Relaxed structures from a DFT study of these cases:
- Al on In's site with added H near the interface of amorphous Al2O3 on amorphous In3GaZn2O8
- Al on In's site near the interface of amorphous Al2O3 on amorphous In3GaZn2O8

They can include metastable forms and reference structures, such as a clean host or a free molecule. Learned potentials proposed many of the starting structures, and made any amorphous part.

A periodic cell (Al52Ga10HIn30O158Zn20, charge -1), relaxed in r2SCAN:
271
Lattice="11 0 0 0 11 0 0 0 26.1985" pbc="T T T"
O 0.327 10.069 0.188
O 7.508 9.487 0.259
In 8.186 3.546 0.419
O 5.487 7.164 0.607
In 2.522 3.692 0.678
Zn 3.607 0.327 0.799
Zn 6.928 0.26 0.837
O 9.245 5.19 0.968
Ga 5.7 5.282 1.046
In 3.406 7.44 1.066
O 1.265 7.732 1.138
In 9.358 9.08 1.111
O 5.952 3.183 1.161
O 3.823 5.199 1.391
In 0.105 6.003 1.467
Zn 10.907 2.423 1.675
O 3.273 9.635 1.696
O 9.027 2.279 1.798
O 3.304 1.991 1.981
Zn 1.329 9.721 1.951
O 0.984 3.956 2.264
O 9.46 7.481 2.447
O 5.839 0.179 2.454
O 0.757 0.773 2.5
O 8.836 10.505 2.587
O 6.544 5.612 2.714
Zn 8.475 5.719 2.689
In 5.383 2.168 2.868
O 3.794 7.234 3.134
Ga 2.255 1.411 3.437
Zn 4.083 5.245 3.387
Ga 10.287 0.062 3.57
Zn 8.716 2.737 3.644
In 4.273 9.319 3.562
O 0.557 6.5 3.65
O 6.236 8.752 3.745
O 0.275 9.444 3.659
O 9.432 4.508 4.005
In 7.234 10.583 4.149
O 7.066 1.921 4.23
O 4.726 3.61 4.196
Ga 10.243 7.772 4.173
O 3.128 0.004 4.272
In 0.622 4.395 4.332
Zn 2.274 7.081 4.415
O 10.038 1.553 4.571
In 6.53 6.902 4.584
O 1.728 2.5 4.828
O 2.611 5.225 4.782
O 8.625 7.241 5.088
Zn 1.376 9.524 5.339
O 3.077 8.559 5.384
O 6.971 5.088 5.627
O 8.911 10.209 5.556
In 6.176 3.027 5.828
In 3.256 3.674 5.929
O 6.089 10.755 5.879
Zn 4.14 0.052 5.99
O 10.967 8.152 5.955
In 9.008 5.061 6.073
O 0.105 4.857 6.325
O 4.348 1.879 6.353
O 5.441 7.135 6.405
In 9.214 1.115 6.452
Zn 1.313 1.568 6.577
O 8.137 2.982 6.753
In 8.949 8.488 6.931
O 1.341 10.643 6.882
Zn 0.439 6.587 7.098
O 4.878 4.113 7.23
Zn 6.069 5.628 7.38
In 3.97 8.141 7.362
O 10.719 1.92 7.541
O 2.198 2.99 7.682
O 9.437 6.49 7.699
O 4.237 10.199 7.785
O 1.857 7.73 7.994
In 6.412 10.692 7.961
O 7.317 8.783 8.246
Ga 1.026 9.466 8.228
O 8.36 0.544 8.291
In 4.085 2.466 8.493
H 4.082 5.846 8.626
O 6.009 1.695 8.743
In 7.804 2.83 8.848
O 10.248 9.206 8.81
In 0.437 3.096 9.046
O 6.926 4.871 8.976
Zn 8.711 5.66 9.294
O 4.464 8.157 9.56
O 9.516 3.892 9.679
O 1.805 9.69 9.905
O 3.205 1.18 9.961
Zn 2.297 7.527 9.953
In 3.942 10.201 9.961
In 9.301 0.084 10.061
In 4.888 5.255 10.09
In 6.629 8.312 10.199
O 6.072 10.423 10.282
O 10.819 1.428 10.397
O 1.835 3.786 10.384
Ga 10.192 8.087 10.364
O 4.678 3.248 10.542
O 8.551 7.223 10.493
Zn 1.44 0.475 10.665
O 0.532 6.924 10.684
Zn 6.003 1.55 10.813
O 7.991 1.702 10.792
O 3.185 6.353 11.21
O 6.066 6.457 11.315
Ga 3.055 2.727 11.436
O 9.86 9.565 11.519
In 9.337 2.918 11.786
In 1.468 5.289 11.886
O 3.744 9.626 12.089
Zn 7.931 6.302 12.165
O 2.106 1.308 12.295
In 4.508 7.549 12.298
O 10.862 4.044 12.469
O 6.312 8.692 12.549
O 5.329 1.33 12.643
O 8.043 4.465 12.631
O 2.962 4.004 12.803
Zn 5.521 10.444 12.768
O 10.034 1.425 13.307
Ga 9.919 8.975 13.284
O 8.7 7.567 13.505
Ga 0.863 1.466 13.592
O 0.616 8.381 13.746
In 2.445 9.492 13.673
O 3.433 7.584 14.024
O 0.97 5.64 14.1
Ga 5.878 2.104 14.183
Al 10.966 4.227 14.196
O 5.703 3.947 14.255
Al 7.559 4.2 14.3
Zn 3.854 4.517 14.316
O 7.687 2.408 14.524
In 7.125 8.529 14.531
O 1.298 10.973 14.591
O 6.311 10.448 14.655
O 0.938 2.88 14.758
O 9.393 9.929 14.809
Al 0.754 7.1 14.969
O 9.466 4.484 15.117
In 9.158 1.085 15.21
O 7.295 5.706 15.356
O 3.051 9.414 15.753
O 5.223 1.589 15.907
O 4.035 5.779 15.877
O 10.211 7.265 15.876
Al 3.638 7.663 15.855
O 5.619 7.693 15.909
Al 8.962 5.998 15.987
O 1.924 6.927 16.248
Al 6.127 0.082 16.267
O 2.99 3.54 16.301
Al 9.75 8.974 16.3
Al 1.799 10.547 16.281
Al 5.76 5.856 16.36
Al 1.227 2.659 16.518
O 8.069 8.463 16.609
O 10.386 2.066 16.708
Al 2.369 5.214 16.678
O 7.812 0.399 16.781
O 2.053 1.158 16.897
Al 4.52 2.879 16.949
O 0.259 9.749 16.947
O 0.631 4.338 17.041
O 5.714 4.195 17.214
Al 9.76 3.61 17.357
O 5.478 9.868 17.377
Al 6.518 8.293 17.467
O 8.87 5.196 17.569
O 8.019 2.907 17.804
O 6.588 6.429 17.948
O 3.854 7.772 17.864
Al 7.237 4.473 18.11
O 2.565 10.281 18.243
Al 7.891 1.25 18.328
Al 4.067 9.433 18.332
O 2.527 5.329 18.441
O 4.191 2.052 18.455
Al 2.523 1.163 18.724
Al 0.806 9.655 18.687
O 1.41 2.606 18.812
Al 2.679 6.993 18.932
Al 1.074 4.407 19.066
O 6.444 0.641 19.162
O 10.171 3.525 19.167
O 1.296 8.03 19.157
O 6.786 8.58 19.23
O 10.121 9.133 19.288
O 9.293 0.921 19.366
O 0.007 5.793 19.437
Al 10.854 1.89 19.532
O 0.75 0.245 19.571
Al 7.167 6.847 19.677
O 7.454 4.774 19.865
Al 9.396 5.073 19.927
Al 10.624 7.474 19.903
Al 5.05 1.588 19.973
O 8.88 6.846 20.021
O 4.491 9.408 20.132
Al 6.338 10.037 20.275
Al 9.441 10.397 20.272
O 3.313 0.936 20.414
O 3.382 6.823 20.543
O 1.783 4.355 20.905
O 5.882 6.435 20.857
O 5.877 2.875 20.974
O 7.926 10.249 21.065
O 0.392 1.946 21.282
Al 6.091 4.68 21.314
Al 4.776 7.812 21.285
O 5.525 0.407 21.383
Al 0.907 0.235 21.482
O 2.03 9.866 21.549
Al 3.749 10.53 21.485
O 9.791 4.675 21.617
Al 2.893 5.538 21.64
O 0.1 7.468 21.618
O 10.361 10.454 21.756
O 6.117 8.823 21.961
Al 1.315 3.143 22.099
O 4.311 4.609 22.201
Al 6.463 1.712 22.317
Al 1.645 8.194 22.39
Al 0.053 5.795 22.519
O 3.573 8.306 22.577
O 8.125 2.325 22.694
Al 7.495 9.615 22.652
O 7.129 4.893 22.828
O 1.832 6.338 22.803
O 2.708 2.458 23.013
Al 8.775 4.143 22.974
O 3.926 10.951 23.303
O 0.569 4.079 23.351
Al 10.383 10.03 23.45
O 0.978 0.453 23.455
Al 4.092 3.441 23.524
O 8.908 8.932 23.473
O 6.958 0.109 23.558
O 5.535 2.424 23.691
O 9.739 5.922 23.749
Al 2.608 0.909 23.904
O 0.675 8.831 23.851
O 4.921 6.434 24.075
Al 6.476 5.778 24.24
Al 4.069 7.91 24.206
Al 8.52 1.566 24.274
Al 9.159 7.408 24.418
Al 5.357 10.805 24.354
O 9.782 0.355 24.578
O 9.284 3.392 24.605
O 5.311 9.101 24.818
O 7.467 7.134 24.851
Al 0.015 3.869 24.996
O 3.949 3.381 25.311
O 2.728 8.043 25.319
Al 0.488 0.626 25.391
O 2.313 0.697 25.59
Al 5.629 2.58 25.602
O 6.524 4.615 25.577
Al 0.935 8.418 25.617
O 7.415 1.803 25.653
O 5.148 0.763 25.833
O 10.175 7.802 25.788
Al 6.469 8.231 25.85
O 0.351 2.342 25.905
O 1.001 4.954 25.979

A periodic cell (Al52Ga10HIn30O158Zn20, net moment 1 μB), relaxed in r2SCAN:
271
Lattice="11 0 0 0 11 0 0 0 26.1985" pbc="T T T"
O 7.532 9.471 0.235
O 0.319 10.058 0.194
In 8.224 3.518 0.393
In 2.534 3.749 0.639
O 5.539 7.16 0.629
Zn 6.937 0.235 0.815
Zn 3.584 0.323 0.757
O 9.18 5.196 1.015
Ga 5.715 5.265 1.039
In 3.455 7.459 1.097
In 9.381 9.101 1.083
O 5.949 3.185 1.155
O 1.299 7.727 1.153
O 3.836 5.224 1.4
In 0.056 6.031 1.416
Zn 0.029 2.411 1.613
O 9.162 2.231 1.696
O 3.255 9.678 1.744
O 3.277 2.026 1.895
Zn 1.314 9.688 1.954
O 1.006 3.973 2.261
O 5.854 0.087 2.432
O 9.415 7.495 2.426
O 0.833 0.759 2.53
O 8.838 10.515 2.571
Zn 8.413 5.741 2.721
In 5.311 2.092 2.793
O 6.471 5.619 2.782
O 3.922 7.279 3.16
Ga 2.314 1.478 3.419
Zn 4.163 5.231 3.391
Ga 10.309 0.08 3.515
Zn 8.861 2.733 3.516
O 0.554 6.522 3.615
O 0.231 9.432 3.644
In 4.286 9.46 3.569
O 7.145 1.98 3.921
O 9.401 4.517 4.011
Ga 10.178 7.737 4.139
O 4.695 3.524 4.202
In 7.273 10.691 4.157
O 3.595 0.412 4.265
In 0.609 4.45 4.298
Zn 2.306 7.125 4.3
O 6.14 8.925 4.261
O 10.025 1.507 4.591
In 6.407 6.893 4.618
O 1.719 2.511 4.829
O 2.645 5.276 4.775
O 8.532 7.135 5.046
O 2.957 8.725 5.226
Zn 1.179 9.479 5.381
In 6.387 2.894 5.633
O 8.864 10.157 5.584
O 6.832 5.011 5.75
In 3.193 3.687 5.881
O 10.856 8.09 5.922
Zn 4.363 0.516 6.041
O 6.375 0.503 5.985
In 8.962 5.014 6.071
O 0.097 4.841 6.296
O 5.128 6.927 6.332
In 9.201 1.046 6.478
Zn 1.238 1.559 6.553
O 4.609 2.421 6.656
O 8.192 2.968 6.761
In 8.888 8.421 6.892
O 1.248 10.633 6.879
Zn 0.399 6.557 7.076
In 3.89 8.312 7.156
Zn 5.944 5.61 7.419
O 10.685 1.921 7.554
O 2.19 2.948 7.642
O 4.307 10.352 7.623
O 9.365 6.43 7.678
O 1.822 7.726 7.901
In 6.446 10.763 8.006
O 7.18 8.744 8.071
Ga 0.96 9.442 8.227
O 4.159 4.83 8.337
H 3.248 5.157 8.344
O 8.378 0.556 8.372
In 3.985 2.534 8.707
O 10.201 9.149 8.806
O 5.954 1.728 8.893
In 7.802 2.752 8.859
O 6.803 4.824 8.968
In 0.401 3.045 9.088
Zn 8.656 5.606 9.279
O 4.382 8.107 9.307
O 9.457 3.856 9.69
Zn 2.372 7.521 9.871
O 1.809 9.654 9.865
In 3.939 10.156 9.898
O 3.174 1.106 9.992
In 6.605 8.247 10.049
In 9.293 0.051 10.158
O 6.062 10.314 10.218
In 5.017 5.101 10.336
O 10.825 1.399 10.421
O 1.891 3.732 10.355
O 8.564 7.199 10.445
Ga 10.224 8.041 10.362
O 0.615 6.906 10.641
Zn 1.426 0.412 10.687
O 4.663 3.144 10.736
Zn 6.006 1.498 10.911
O 7.979 1.648 10.864
O 3.3 6.279 11.1
O 6.111 6.527 11.285
O 9.916 9.516 11.53
Ga 3.007 2.677 11.56
In 9.292 2.914 11.828
In 1.492 5.293 11.848
O 3.721 9.564 12.033
Zn 7.98 6.347 12.173
O 2.079 1.248 12.335
In 4.514 7.53 12.33
O 10.875 4.022 12.409
O 7.975 4.481 12.571
O 6.28 8.666 12.63
O 5.278 1.261 12.7
O 2.93 4.026 12.831
Zn 5.48 10.391 12.846
O 10.006 1.401 13.312
Ga 9.933 8.97 13.308
O 8.712 7.568 13.512
Ga 0.822 1.428 13.623
O 0.626 8.371 13.742
In 2.44 9.483 13.661
O 0.958 5.649 14.041
O 3.403 7.551 14.017
Al 10.969 4.227 14.14
Ga 5.874 2.078 14.207
O 5.68 3.924 14.214
Al 7.539 4.209 14.264
Zn 3.83 4.476 14.372
O 7.683 2.414 14.494
In 7.137 8.528 14.568
O 1.284 10.945 14.605
O 0.928 2.88 14.737
O 6.33 10.459 14.689
O 9.394 9.919 14.825
O 9.445 4.511 14.994
Al 0.754 7.084 14.956
In 9.125 1.074 15.221
O 7.276 5.703 15.333
O 3.06 9.401 15.733
O 5.225 1.585 15.929
O 4.036 5.774 15.893
Al 8.964 5.971 15.936
O 10.207 7.25 15.861
Al 3.634 7.648 15.859
O 5.614 7.689 15.924
O 1.916 6.904 16.238
Al 6.124 0.077 16.301
O 2.994 3.534 16.282
Al 9.758 8.954 16.314
Al 1.809 10.529 16.291
Al 5.762 5.856 16.367
Al 1.212 2.649 16.499
O 8.07 8.463 16.622
O 10.375 2.066 16.691
Al 2.363 5.204 16.69
O 7.811 0.396 16.8
O 2.044 1.153 16.891
Al 4.52 2.878 16.96
O 0.631 4.322 17.04
O 0.269 9.725 16.951
O 5.721 4.187 17.206
Al 9.76 3.582 17.399
O 5.477 9.854 17.396
O 8.871 5.162 17.513
Al 6.521 8.283 17.48
O 8.02 2.89 17.829
O 3.845 7.76 17.866
O 6.6 6.417 17.951
Al 7.245 4.466 18.103
O 2.569 10.268 18.227
Al 7.892 1.236 18.349
Al 4.067 9.416 18.346
O 2.531 5.313 18.447
O 4.184 2.051 18.46
Al 2.52 1.151 18.721
Al 0.811 9.634 18.687
O 1.407 2.59 18.821
Al 2.686 6.975 18.944
Al 1.084 4.389 19.079
O 6.441 0.625 19.167
O 10.17 3.507 19.188
O 1.304 8.013 19.167
O 6.794 8.565 19.241
O 10.125 9.109 19.283
O 9.301 0.9 19.372
O 0.01 5.771 19.443
Al 10.86 1.869 19.545
O 0.76 0.225 19.569
Al 7.18 6.832 19.682
O 7.468 4.765 19.86
Al 10.633 7.454 19.909
Al 5.048 1.574 19.971
Al 9.403 5.057 19.956
O 8.891 6.829 20.032
O 4.499 9.389 20.14
Al 6.345 10.021 20.285
Al 9.445 10.37 20.269
O 3.321 0.911 20.408
O 3.394 6.806 20.549
O 1.801 4.337 20.902
O 5.895 6.422 20.863
O 5.881 2.866 20.965
O 7.934 10.233 21.072
O 0.399 1.922 21.286
Al 6.1 4.668 21.311
Al 4.788 7.795 21.293
O 5.535 0.396 21.389
Al 0.914 0.208 21.474
O 2.042 9.843 21.549
Al 3.758 10.51 21.483
O 9.8 4.652 21.634
Al 2.906 5.522 21.644
O 0.112 7.445 21.625
O 10.372 10.419 21.747
O 6.126 8.812 21.972
Al 1.337 3.116 22.088
O 4.325 4.598 22.205
Al 6.467 1.709 22.3
Al 1.661 8.171 22.39
Al 0.073 5.771 22.528
O 3.585 8.286 22.584
O 8.13 2.297 22.688
Al 7.515 9.588 22.659
O 7.142 4.867 22.823
O 1.849 6.322 22.81
O 2.727 2.425 23
Al 8.776 4.097 22.973
O 0.604 4.062 23.335
O 3.944 10.924 23.297
O 0.979 0.428 23.436
Al 10.401 10 23.439
Al 4.102 3.417 23.511
O 8.93 8.902 23.478
O 6.995 0.092 23.575
O 5.546 2.401 23.686
O 9.778 5.892 23.773
Al 2.614 0.872 23.881
O 0.697 8.81 23.861
O 4.946 6.43 24.094
Al 6.496 5.758 24.233
Al 4.089 7.904 24.212
Al 8.488 1.49 24.257
Al 9.192 7.379 24.425
Al 5.373 10.797 24.351
O 9.789 0.323 24.57
O 9.298 3.363 24.599
O 7.497 7.108 24.843
O 5.333 9.092 24.82
Al 0.025 3.852 24.963
O 3.96 3.389 25.294
O 2.765 8.047 25.347
Al 0.492 0.604 25.359
O 2.311 0.619 25.556
Al 5.639 2.583 25.594
O 6.54 4.594 25.569
Al 0.968 8.403 25.622
O 7.416 1.783 25.655
O 5.149 0.76 25.829
O 10.212 7.758 25.807
Al 6.499 8.209 25.829
O 0.42 2.331 25.852
O 0.966 4.959 25.968

A periodic cell (Al52Ga10HIn30O158Zn20, charge -1), relaxed in r2SCAN:
271
Lattice="11 0 0 0 11 0 0 0 26.1985" pbc="T T T"
O 0.335 10.069 0.203
O 7.553 9.473 0.251
In 8.214 3.516 0.42
O 5.516 7.163 0.607
In 2.542 3.716 0.665
Zn 3.607 0.297 0.755
Zn 6.957 0.265 0.759
O 9.209 5.199 0.95
Ga 5.714 5.271 1.041
O 5.966 3.182 1.145
In 3.434 7.445 1.101
In 9.406 9.103 1.115
O 1.286 7.732 1.152
O 3.841 5.205 1.415
In 0.086 5.998 1.422
O 9.159 2.197 1.671
Zn 0.041 2.261 1.66
O 3.266 9.656 1.742
O 3.303 1.99 1.887
Zn 1.316 9.699 2.011
O 1.006 3.879 2.237
O 5.907 0.103 2.376
O 9.47 7.468 2.426
O 0.856 0.674 2.649
O 8.938 10.491 2.63
O 6.527 5.634 2.737
Zn 8.466 5.708 2.685
In 5.335 2.091 2.797
O 3.92 7.252 3.151
Ga 2.379 1.433 3.435
Zn 4.173 5.206 3.425
Zn 8.921 2.679 3.51
O 0.599 6.43 3.583
In 4.296 9.403 3.572
O 0.328 9.331 3.755
Ga 10.323 10.933 3.778
O 7.185 1.962 3.909
O 9.437 4.49 3.961
Ga 10.27 7.669 4.142
In 7.304 10.683 4.089
O 3.705 0.379 4.24
O 4.743 3.524 4.216
O 6.188 8.92 4.212
In 0.655 4.357 4.278
Zn 2.318 7.084 4.319
In 6.513 6.885 4.583
O 10.1 1.533 4.657
O 1.848 2.529 4.814
O 2.651 5.241 4.794
O 8.627 7.116 5.056
O 2.995 8.664 5.249
O 9.073 10.142 5.464
In 6.396 2.87 5.618
Zn 1.218 9.365 5.611
O 6.901 4.963 5.682
Zn 4.429 0.475 6.03
O 6.575 0.511 6.013
In 8.993 4.972 6.037
O 10.992 7.902 5.969
In 3.23 3.795 6.075
O 5.229 6.88 6.237
O 0.083 4.609 6.287
Zn 1.251 1.509 6.351
In 9.078 1.025 6.467
O 4.603 2.333 6.627
O 8.231 2.961 6.789
In 9.05 8.386 6.89
O 1.554 10.643 6.926
Zn 0.44 6.325 7.102
In 3.996 8.235 7.086
Zn 5.905 5.454 7.323
O 10.787 1.367 7.598
O 4.449 10.276 7.558
O 2.108 2.798 7.654
O 9.467 6.351 7.691
O 2.218 6.841 7.832
H 2.777 6.03 7.933
O 7.258 8.734 7.905
In 6.517 10.748 8.035
O 4.143 4.731 8.051
O 8.377 0.629 8.476
Ga 0.545 10.571 8.486
In 3.962 2.54 8.69
O 10.158 9.265 8.741
O 5.915 1.697 8.949
In 7.735 2.772 8.873
O 6.864 4.819 8.939
In 0.406 2.828 9.035
O 4.447 8.012 9.187
Zn 8.727 5.53 9.274
O 1.849 9.599 9.643
O 9.516 3.703 9.702
In 3.998 10.089 9.741
Zn 2.184 7.6 9.752
In 6.603 8.115 9.809
O 0.114 0.769 10.027
O 3.292 1.056 10.039
In 4.809 5.252 10.033
Ga 10.16 8.106 10.249
O 6.125 10.159 10.199
In 9.123 0.083 10.366
O 1.757 3.667 10.374
O 8.533 7.178 10.38
O 0.492 6.914 10.56
O 4.587 3.294 10.699
Zn 1.728 0.153 10.936
Zn 5.877 1.683 10.932
O 7.905 1.721 10.974
O 3.15 6.358 10.996
O 5.998 6.529 11.166
Ga 2.967 2.769 11.545
O 9.854 9.478 11.55
In 1.387 5.322 11.776
In 9.12 3.068 11.93
O 3.626 9.588 11.958
Zn 7.815 6.469 12.135
In 4.425 7.524 12.239
O 2.084 1.339 12.374
O 10.798 4.048 12.439
O 7.879 4.612 12.642
O 5.242 1.256 12.694
O 6.159 8.604 12.728
Zn 5.475 10.377 12.728
O 2.857 4.121 12.811
O 9.981 1.405 13.238
Ga 9.889 8.932 13.316
O 8.64 7.569 13.546
Ga 0.787 1.45 13.625
In 2.428 9.467 13.666
O 0.595 8.384 13.766
O 0.91 5.678 14.044
O 3.391 7.557 14.002
Ga 5.856 2.035 14.215
Al 10.941 4.257 14.168
O 5.622 3.886 14.273
Al 7.445 4.239 14.306
Zn 3.801 4.526 14.332
O 7.674 2.436 14.441
In 7.074 8.566 14.59
O 1.27 10.96 14.59
O 0.893 2.896 14.741
O 6.33 10.535 14.669
O 9.381 9.938 14.822
Al 0.721 7.098 14.973
O 9.426 4.509 15.064
In 9.107 1.084 15.189
O 7.232 5.699 15.389
O 3.035 9.409 15.737
Al 3.611 7.657 15.847
O 4.009 5.784 15.892
O 10.176 7.272 15.88
O 5.218 1.599 15.954
Al 8.929 5.997 15.957
O 5.581 7.703 15.953
O 1.895 6.918 16.243
Al 6.119 0.094 16.305
O 2.964 3.544 16.289
Al 9.729 8.982 16.315
Al 1.783 10.544 16.28
Al 5.719 5.877 16.407
Al 1.194 2.663 16.503
O 8.041 8.489 16.628
O 10.35 2.079 16.679
Al 2.341 5.215 16.688
O 7.808 0.418 16.793
O 2.022 1.163 16.887
Al 4.497 2.899 16.961
O 0.609 4.341 17.033
O 0.248 9.745 16.951
O 5.684 4.213 17.246
Al 9.741 3.616 17.361
O 5.461 9.871 17.395
O 8.853 5.201 17.546
Al 6.499 8.299 17.494
O 8 2.919 17.805
O 3.824 7.773 17.87
O 6.577 6.439 17.974
Al 7.226 4.49 18.114
O 2.551 10.286 18.229
Al 7.883 1.266 18.338
Al 4.047 9.43 18.342
O 2.51 5.328 18.446
O 4.162 2.067 18.461
Al 2.503 1.166 18.72
Al 0.795 9.655 18.687
O 1.39 2.609 18.808
Al 2.664 6.991 18.945
Al 1.061 4.407 19.076
O 6.431 0.65 19.153
O 10.156 3.529 19.166
O 1.285 8.033 19.166
O 6.781 8.586 19.247
O 10.109 9.132 19.285
O 9.285 0.928 19.37
O 10.997 5.795 19.438
Al 10.843 1.893 19.539
O 0.741 0.246 19.567
Al 7.166 6.854 19.696
O 7.458 4.781 19.869
Al 9.39 5.076 19.941
Al 10.618 7.477 19.913
Al 5.036 1.595 19.969
O 8.877 6.85 20.04
O 4.482 9.406 20.135
Al 6.33 10.043 20.282
Al 9.434 10.399 20.268
O 3.301 0.932 20.408
O 3.377 6.823 20.549
O 1.782 4.354 20.902
O 5.879 6.436 20.867
O 5.879 2.878 20.963
O 7.922 10.254 21.065
O 0.386 1.945 21.279
Al 6.093 4.679 21.316
Al 4.772 7.81 21.297
O 5.522 0.413 21.372
Al 0.906 0.231 21.481
O 2.028 9.856 21.537
Al 3.743 10.527 21.475
O 9.803 4.667 21.619
Al 2.892 5.535 21.642
O 0.102 7.466 21.627
O 10.361 10.443 21.747
O 6.113 8.828 21.959
Al 1.319 3.136 22.094
O 4.313 4.609 22.193
Al 6.472 1.713 22.306
Al 1.652 8.191 22.394
Al 0.06 5.788 22.527
O 3.573 8.302 22.589
O 8.134 2.324 22.682
Al 7.499 9.606 22.651
O 7.137 4.889 22.822
O 1.835 6.335 22.808
O 2.72 2.452 22.997
Al 8.786 4.146 22.98
O 0.586 4.076 23.347
O 3.937 10.94 23.281
O 0.989 0.458 23.421
Al 10.38 10.004 23.436
O 6.966 0.104 23.544
Al 4.098 3.439 23.511
O 8.912 8.911 23.465
O 5.542 2.425 23.672
O 9.735 5.907 23.746
Al 2.62 0.898 23.878
O 0.694 8.838 23.859
O 4.934 6.437 24.064
Al 6.485 5.772 24.236
Al 4.084 7.912 24.217
Al 8.544 1.564 24.257
Al 5.364 10.804 24.337
Al 9.171 7.393 24.428
O 9.795 0.337 24.558
O 9.311 3.367 24.595
O 7.479 7.125 24.846
O 5.333 9.103 24.818
Al 0.042 3.833 24.99
O 3.957 3.394 25.292
O 2.754 8.048 25.342
Al 0.507 0.594 25.355
O 2.326 0.615 25.548
O 7.423 1.8 25.623
Al 5.642 2.599 25.581
O 6.531 4.599 25.559
Al 0.962 8.422 25.631
O 5.151 0.773 25.804
O 10.206 7.786 25.787
Al 6.497 8.229 25.846
O 0.422 2.308 25.867
O 0.995 4.949 25.967
